Relaxed structures from a DFT study of Sc substituting for Al at the coincidence interface of Al3Sc(111) with N-terminated WC-type TaN(0001)

They can include metastable forms and reference structures, such as a clean host or a free molecule. Learned potentials proposed many of the starting structures, and made any amorphous part.

A slab (Al53N48Sc19Ta36), relaxed in r2SCAN with the first 36 atoms held:
156
Lattice="8.6688 5.0049 0 -8.6688 5.0049 0 0 0 34.59" pbc="T T F"
Ta 0 1.662 13.432
Ta -7.229 4.173 13.432
Ta -4.33 4.173 13.432
Ta -1.45 4.173 13.432
Ta 1.45 4.173 13.432
Ta 4.33 4.173 13.432
Ta 7.229 4.173 13.432
Ta -5.779 6.672 13.426
Ta -2.89 6.667 13.432
Ta 0 6.672 13.426
Ta 2.89 6.667 13.432
Ta 5.779 6.672 13.426
N -5.779 3.336 14.796
N 0 3.336 14.796
N 5.779 3.336 14.796
N -1.489 0.859 14.867
N 1.489 0.859 14.867
N -2.89 3.285 14.867
N 2.89 3.285 14.867
N -4.378 5.864 14.867
N -1.401 5.864 14.867
N 1.401 5.864 14.867
N 4.379 5.864 14.867
N 0 8.29 14.867
Al -4.363 2.518 16.003
Al -1.417 2.518 16.003
Al 1.417 2.518 16.003
Al 4.362 2.518 16.003
Al -5.779 4.972 16.003
Al 0 4.972 16.003
Al 5.779 4.972 16.003
Al -1.473 7.523 16.003
Al 1.473 7.523 16.003
Sc 0 -0.001 16.244
Sc -2.89 5.004 16.244
Sc 2.89 5.004 16.244
N -1.448 0.842 6.499
N 1.441 0.842 6.499
N -5.783 3.344 6.499
N -2.893 3.344 6.499
N -0.003 3.344 6.499
N 2.886 3.344 6.499
N 5.776 3.344 6.499
N -4.338 5.847 6.499
N -1.448 5.847 6.499
N 1.441 5.847 6.499
N 4.331 5.847 6.499
N -0.004 8.349 6.499
Ta -2.889 1.667 7.559
Ta 0.001 1.667 7.557
Ta -4.333 4.169 7.557
Ta -1.444 4.169 7.557
Ta 1.446 4.169 7.557
Ta 4.335 4.169 7.557
Ta -5.778 6.672 7.559
Ta -2.889 6.672 7.557
Ta 0.001 6.672 7.559
Ta 2.891 6.672 7.557
Ta -1.444 9.174 7.557
Ta 1.446 9.174 7.557
N -2.889 3.334 9.134
N 0.001 3.334 9.134
N 2.891 3.334 9.134
N -7.223 5.837 9.134
N -4.333 5.837 9.134
N -1.444 5.837 9.134
N 1.446 5.837 9.134
N 4.335 5.837 9.134
N 7.225 5.837 9.134
N -2.888 8.339 9.134
N 0.001 8.339 9.134
N 2.891 8.339 9.134
Ta -2.89 1.667 10.534
Ta 0 1.668 10.534
Ta 2.89 1.667 10.534
Ta -7.224 4.17 10.534
Ta -4.334 4.17 10.534
Ta -1.445 4.17 10.534
Ta 1.445 4.17 10.534
Ta 4.335 4.17 10.534
Ta 7.224 4.17 10.534
Ta -2.889 6.673 10.534
Ta 0 6.672 10.534
Ta 2.89 6.673 10.534
N -1.442 0.832 11.995
N -5.779 3.336 11.99
N -2.889 3.338 11.995
N 0 3.336 11.99
N 2.89 3.338 11.995
N -7.226 5.837 11.995
N -4.332 5.837 11.995
N -1.447 5.837 11.995
N 1.448 5.837 11.995
N 4.332 5.837 11.995
N -2.889 8.341 11.99
N 0 8.343 11.995
Sc -5.78 3.338 18.417
Sc -0.001 3.336 18.414
Sc 5.777 3.335 18.417
Al -1.47 0.848 18.529
Al 1.468 0.852 18.529
Al -2.891 3.299 18.521
Al 2.886 3.306 18.527
Al -4.363 5.856 18.528
Al -1.416 5.857 18.525
Al 1.421 5.855 18.53
Al 4.358 5.855 18.527
Al -0.002 8.31 18.526
Al -1.435 4.165 20.847
Al -0.002 1.679 20.866
Sc 2.881 1.674 20.871
Al -7.221 4.173 20.865
Al -4.35 4.169 20.861
Al 1.437 4.169 20.865
Al 4.333 4.167 20.865
Al 7.217 4.172 20.858
Al -2.897 6.688 20.861
Sc -0.003 6.678 20.868
Al 2.885 6.679 20.859
Sc 5.774 6.673 20.869
Al -4.347 2.515 23.226
Al -1.434 2.504 23.233
Sc -2.864 4.993 23.198
Al 0.007 4.997 23.237
Sc 2.885 5.017 23.244
Al 5.772 5.004 23.227
Sc 8.658 5.008 23.243
Al -1.459 7.513 23.227
Al 1.446 7.517 23.223
Al 1.439 2.506 23.253
Al 4.331 2.502 23.258
Al -5.78 5.011 23.262
Al -1.419 0.843 25.641
Al -2.899 3.325 25.597
Sc -0.022 3.351 25.601
Sc 5.808 3.399 25.571
Al 1.454 5.814 25.643
Al 4.292 5.824 25.641
Al -1.437 5.86 25.599
Sc 2.85 8.289 25.571
Al -0.007 8.386 25.635
Al 1.404 0.832 25.696
Al 2.874 3.377 25.694
Sc -4.31 5.827 25.781
Sc -0.01 6.706 27.92
Sc 5.752 6.675 27.922
Al -0.064 1.639 28.113
Sc 2.809 1.721 28.127
Al -7.254 4.216 28.1
Al -1.547 4.234 28.078
Al 4.285 4.182 28.091
Al 7.236 4.198 28.091
Al 1.446 4.25 28.112
Al 2.876 6.658 28.093
Al -4.366 4.13 28.184
Al -2.864 6.727 28.177
